Relaxed surfaces of Ca3Ag3In8 (Immm)

Miller indices refer to the conventional cell with roughly a = 4.8 Å, b = 10.7 Å, c = 13.5 Å. A slab's termination, or an adsorbate's site, needn't be the most stable one. Unless it was free, the lattice is the bulk crystal's, which may come from another functional.

A (001) slab with OH added as an adsorbate (12 Ag, 12 Ca, 1 H, 32 In and 1 O atoms), relaxed in RPBE with the first 38 atoms held:
58
Lattice="9.7638 0 0 0 10.9852 0 0 0 27.5265" pbc="T T F"
Ca 0 0 6.555
Ca 4.882 0 6.555
In 2.441 2.316 7.055
In 7.323 2.316 7.055
In 2.441 8.67 7.055
In 7.323 8.67 7.055
In 0 3.947 7.363
In 4.882 3.947 7.363
In 0 7.038 7.363
In 4.882 7.038 7.363
Ag 2.441 0 8.937
Ag 7.323 0 8.937
Ca 2.441 5.493 9.055
Ca 7.323 5.493 9.055
Ag 0 1.594 9.27
Ag 4.882 1.594 9.27
Ag 0 9.391 9.27
Ag 4.882 9.391 9.27
In 2.441 2.259 10.872
In 7.323 2.259 10.872
In 2.441 8.727 10.872
In 7.323 8.727 10.872
In 0 4.003 11.068
In 4.882 4.003 11.068
In 0 6.982 11.068
In 4.882 6.982 11.068
Ca 0 0 12.056
Ca 4.882 0 12.056
Ca 2.441 5.493 12.971
Ca 7.323 5.493 12.971
In 2.441 1.49 13.958
In 7.323 1.49 13.958
In 2.441 9.496 13.958
In 7.323 9.496 13.958
In 0 3.234 14.154
In 4.882 3.234 14.154
In 0 7.751 14.154
In 4.882 7.751 14.154
Ag 2.402 3.915 15.838
Ag 7.362 3.915 15.838
Ag 2.403 7.069 15.844
Ag 7.361 7.069 15.844
Ca 4.882 0.015 15.941
Ca 0 10.983 15.901
Ag 0 5.498 16.017
Ag 4.882 5.49 16.055
In 4.882 2.968 17.523
In 4.882 8.042 17.472
In 2.308 1.539 17.722
In 7.455 1.539 17.722
In 2.291 9.434 17.737
In 7.473 9.434 17.737
In 0 3.438 18.135
In 0 7.517 18.199
Ca 2.998 5.5 18.764
Ca 6.766 5.5 18.764
O 4.882 5.597 20.041
H 4.882 5.851 20.977

A (001) slab with OH added as an adsorbate (12 Ag, 12 Ca, 1 H, 32 In and 1 O atoms), relaxed in RPBE with the first 38 atoms held:
58
Lattice="9.7638 0 0 0 10.9852 0 0 0 27.5265" pbc="T T F"
Ca 0 0 6.555
Ca 4.882 0 6.555
In 2.441 2.316 7.055
In 7.323 2.316 7.055
In 2.441 8.67 7.055
In 7.323 8.67 7.055
In 0 3.947 7.363
In 4.882 3.947 7.363
In 0 7.038 7.363
In 4.882 7.038 7.363
Ag 2.441 0 8.937
Ag 7.323 0 8.937
Ca 2.441 5.493 9.055
Ca 7.323 5.493 9.055
Ag 0 1.594 9.27
Ag 4.882 1.594 9.27
Ag 0 9.391 9.27
Ag 4.882 9.391 9.27
In 2.441 2.259 10.872
In 7.323 2.259 10.872
In 2.441 8.727 10.872
In 7.323 8.727 10.872
In 0 4.003 11.068
In 4.882 4.003 11.068
In 0 6.982 11.068
In 4.882 6.982 11.068
Ca 0 0 12.056
Ca 4.882 0 12.056
Ca 2.441 5.493 12.971
Ca 7.323 5.493 12.971
In 2.441 1.49 13.958
In 7.323 1.49 13.958
In 2.441 9.496 13.958
In 7.323 9.496 13.958
In 0 3.234 14.154
In 4.882 3.234 14.154
In 0 7.751 14.154
In 4.882 7.751 14.154
Ag 7.323 3.875 15.739
Ag 7.323 7.111 15.745
Ag 2.441 3.936 15.809
Ag 2.441 7.054 15.8
Ca 4.89 10.984 15.94
Ca 9.756 10.984 15.94
Ag 4.898 5.496 16.099
Ag 9.748 5.496 16.099
In 2.441 1.517 17.63
In 2.441 9.46 17.625
In 7.323 1.513 17.687
In 7.323 9.475 17.683
In 4.89 3.145 17.825
In 9.756 3.145 17.825
In 4.895 7.841 17.841
In 9.75 7.841 17.841
Ca 7.323 5.489 18.449
Ca 2.441 5.502 18.865
O 2.441 5.458 20.873
H 2.441 5.394 21.833

A (001) slab (12 Ag, 12 Ca and 32 In atoms), relaxed in RPBE with the first 38 atoms held:
56
Lattice="9.7638 0 0 0 10.9852 0 0 0 27.5265" pbc="T T F"
Ca 0 0 6.555
Ca 4.882 0 6.555
In 2.441 2.316 7.055
In 7.323 2.316 7.055
In 2.441 8.67 7.055
In 7.323 8.67 7.055
In 0 3.947 7.363
In 4.882 3.947 7.363
In 0 7.038 7.363
In 4.882 7.038 7.363
Ag 2.441 0 8.937
Ag 7.323 0 8.937
Ca 2.441 5.493 9.055
Ca 7.323 5.493 9.055
Ag 0 1.594 9.27
Ag 4.882 1.594 9.27
Ag 0 9.391 9.27
Ag 4.882 9.391 9.27
In 2.441 2.259 10.872
In 7.323 2.259 10.872
In 2.441 8.727 10.872
In 7.323 8.727 10.872
In 0 4.003 11.068
In 4.882 4.003 11.068
In 0 6.982 11.068
In 4.882 6.982 11.068
Ca 0 0 12.056
Ca 4.882 0 12.056
Ca 2.441 5.493 12.971
Ca 7.323 5.493 12.971
In 2.441 1.49 13.958
In 7.323 1.49 13.958
In 2.441 9.496 13.958
In 7.323 9.496 13.958
In 0 3.234 14.154
In 4.882 3.234 14.154
In 0 7.751 14.154
In 4.882 7.751 14.154
Ag 2.442 3.877 15.758
Ag 7.322 3.877 15.758
Ag 2.442 7.109 15.757
Ag 7.321 7.109 15.757
Ca 0 0.001 15.975
Ca 4.882 -0.001 15.979
Ag 0 5.495 16.076
Ag 4.882 5.493 16.077
In 2.441 1.535 17.696
In 7.323 1.535 17.696
In 2.438 9.45 17.696
In 7.325 9.45 17.696
In 0 3.173 17.928
In 0 7.812 17.945
In 4.882 7.822 17.948
In 4.882 3.167 17.954
Ca 2.46 5.495 18.46
Ca 7.304 5.495 18.46

A (001) slab with CO added as an adsorbate (12 Ag, 1 C, 12 Ca, 32 In and 1 O atoms), relaxed in RPBE with the first 38 atoms held:
58
Lattice="9.7638 0 0 0 10.9852 0 0 0 27.5265" pbc="T T F"
Ca 0 0 6.555
Ca 4.882 0 6.555
In 2.441 2.316 7.055
In 7.323 2.316 7.055
In 2.441 8.67 7.055
In 7.323 8.67 7.055
In 0 3.947 7.363
In 4.882 3.947 7.363
In 0 7.038 7.363
In 4.882 7.038 7.363
Ag 2.441 0 8.937
Ag 7.323 0 8.937
Ca 2.441 5.493 9.055
Ca 7.323 5.493 9.055
Ag 0 1.594 9.27
Ag 4.882 1.594 9.27
Ag 0 9.391 9.27
Ag 4.882 9.391 9.27
In 2.441 2.259 10.872
In 7.323 2.259 10.872
In 2.441 8.727 10.872
In 7.323 8.727 10.872
In 0 4.003 11.068
In 4.882 4.003 11.068
In 0 6.982 11.068
In 4.882 6.982 11.068
Ca 0 0 12.056
Ca 4.882 0 12.056
Ca 2.441 5.493 12.971
Ca 7.323 5.493 12.971
In 2.441 1.49 13.958
In 7.323 1.49 13.958
In 2.441 9.496 13.958
In 7.323 9.496 13.958
In 0 3.234 14.154
In 4.882 3.234 14.154
In 0 7.751 14.154
In 4.882 7.751 14.154
Ag 2.421 3.879 15.773
Ag 7.333 3.898 15.772
Ag 2.421 7.107 15.773
Ag 7.333 7.088 15.772
Ca 0.028 0 15.948
Ca 4.881 0 15.966
Ag 4.862 5.493 16.04
Ag 0 5.493 16.096
In 2.435 1.536 17.708
In 7.364 1.523 17.656
In 2.435 9.45 17.708
In 7.364 9.462 17.656
In 4.912 3.15 17.795
In 4.912 7.835 17.795
In 0.002 3.194 17.949
In 0.002 7.792 17.949
Ca 2.478 5.493 18.539
Ca 7.187 5.493 18.567
C 5.039 5.493 19.789
O 4.021 5.493 20.436

A (001) slab with CO added as an adsorbate (12 Ag, 1 C, 12 Ca, 32 In and 1 O atoms), relaxed in RPBE with the first 38 atoms held:
58
Lattice="9.7638 0 0 0 10.9852 0 0 0 27.5265" pbc="T T F"
Ca 0 0 6.555
Ca 4.882 0 6.555
In 2.441 2.316 7.055
In 7.323 2.316 7.055
In 2.441 8.67 7.055
In 7.323 8.67 7.055
In 0 3.947 7.363
In 4.882 3.947 7.363
In 0 7.038 7.363
In 4.882 7.038 7.363
Ag 2.441 0 8.937
Ag 7.323 0 8.937
Ca 2.441 5.493 9.055
Ca 7.323 5.493 9.055
Ag 0 1.594 9.27
Ag 4.882 1.594 9.27
Ag 0 9.391 9.27
Ag 4.882 9.391 9.27
In 2.441 2.259 10.872
In 7.323 2.259 10.872
In 2.441 8.727 10.872
In 7.323 8.727 10.872
In 0 4.003 11.068
In 4.882 4.003 11.068
In 0 6.982 11.068
In 4.882 6.982 11.068
Ca 0 0 12.056
Ca 4.882 0 12.056
Ca 2.441 5.493 12.971
Ca 7.323 5.493 12.971
In 2.441 1.49 13.958
In 7.323 1.49 13.958
In 2.441 9.496 13.958
In 7.323 9.496 13.958
In 0 3.234 14.154
In 4.882 3.234 14.154
In 0 7.751 14.154
In 4.882 7.751 14.154
Ag 2.442 3.899 15.757
Ag 7.322 3.869 15.766
Ag 2.441 7.078 15.765
Ag 7.323 7.099 15.751
Ca 4.897 0.012 15.963
Ca 9.747 0.012 15.963
Ag 4.889 5.496 16.091
Ag 9.757 5.494 16.089
In 2.44 9.471 17.601
In 2.44 1.545 17.67
In 7.322 1.518 17.721
In 7.321 9.434 17.689
In 4.891 3.168 17.916
In 9.754 3.167 17.917
In 0.014 7.827 17.933
In 4.863 7.826 17.943
Ca 2.439 5.485 18.527
Ca 7.323 5.506 18.457
C 2.405 7.05 20.572
O 2.389 7.736 21.5
